Relaxed crystal structures

LuNiO3 (Pnma), relaxed in r2SCAN+U:
{"group": "Pbnm", "cell": {"a": 5.1, "b": 5.519, "c": 7.316}, "sites": [["Lu", "4c", 0.9771, 0.0806, 0.25], ["Ni", "4b", 0.5, 0, 0], ["O", "4c", 0.1128, 0.4645, 0.25], ["O", "8d", 0.692, 0.3094, 0.0551]]}

Sr2Ni2O5 (Pbam), relaxed in r2SCAN+U:
{"group": "Pbam", "cell": {"a": 5.467, "b": 10.676, "c": 3.797}, "sites": [["Sr", "4g", 0.2881, 0.3668, 0], ["Ni", "4h", 0.2488, 0.1288, 0.5], ["O", "4g", 0.2865, 0.1058, 0], ["O", "4h", 0.5334, 0.2267, 0.5], ["O", "2b", 0, 0, 0.5]]}

La5Ni3Fe3O18 (Cm), relaxed in r2SCAN+U:
{"group": "Im", "cell": {"a": 5.451, "b": 16.235, "c": 7.661, "beta": 89.94}, "sites": [["La", "4b", 0.5, 0.3329, 0.25], ["La", "2a", 0.5038, 0, 0.7477], ["La", "4b", 0.4991, 0.3409, 0.7511], ["Ni", "2a", 0.0055, 0, 0.0047], ["Ni", "4b", 0.0025, 0.335, -0.0025], ["Fe", "2a", 0.0059, 0, 0.4956], ["Fe", "4b", 0.0027, 0.3355, 0.5033], ["O", "2a", 0.0412, 0, 0.2585], ["O", "4b", 0.0441, 0.3316, 0.252], ["O", "2a", 0.9604, 0, 0.7498], ["O", "4b", 0.9517, 0.3262, 0.7461], ["O", "4b", 0.2511, 0.0868, 0.9686], ["O", "4b", 0.2739, 0.4132, 0.9952], ["O", "4b", 0.257, 0.2508, 0.9729], ["O", "4b", 0.7646, 0.0892, 0.009], ["O", "4b", 0.7466, 0.4157, 0.0359], ["O", "4b", 0.7502, 0.249, 0.0246]]}

Sr2NiRhO6 (Fm-3m), relaxed in r2SCAN+U:
{"group": "Fm-3m", "cell": {"a": 7.834}, "sites": [["Sr", "8c", 0.25, 0.25, 0.25], ["Ni", "4a", 0, 0, 0], ["Rh", "4b", 0.5, 0.5, 0.5], ["O", "24e", 0.2555, 0, 0]]}
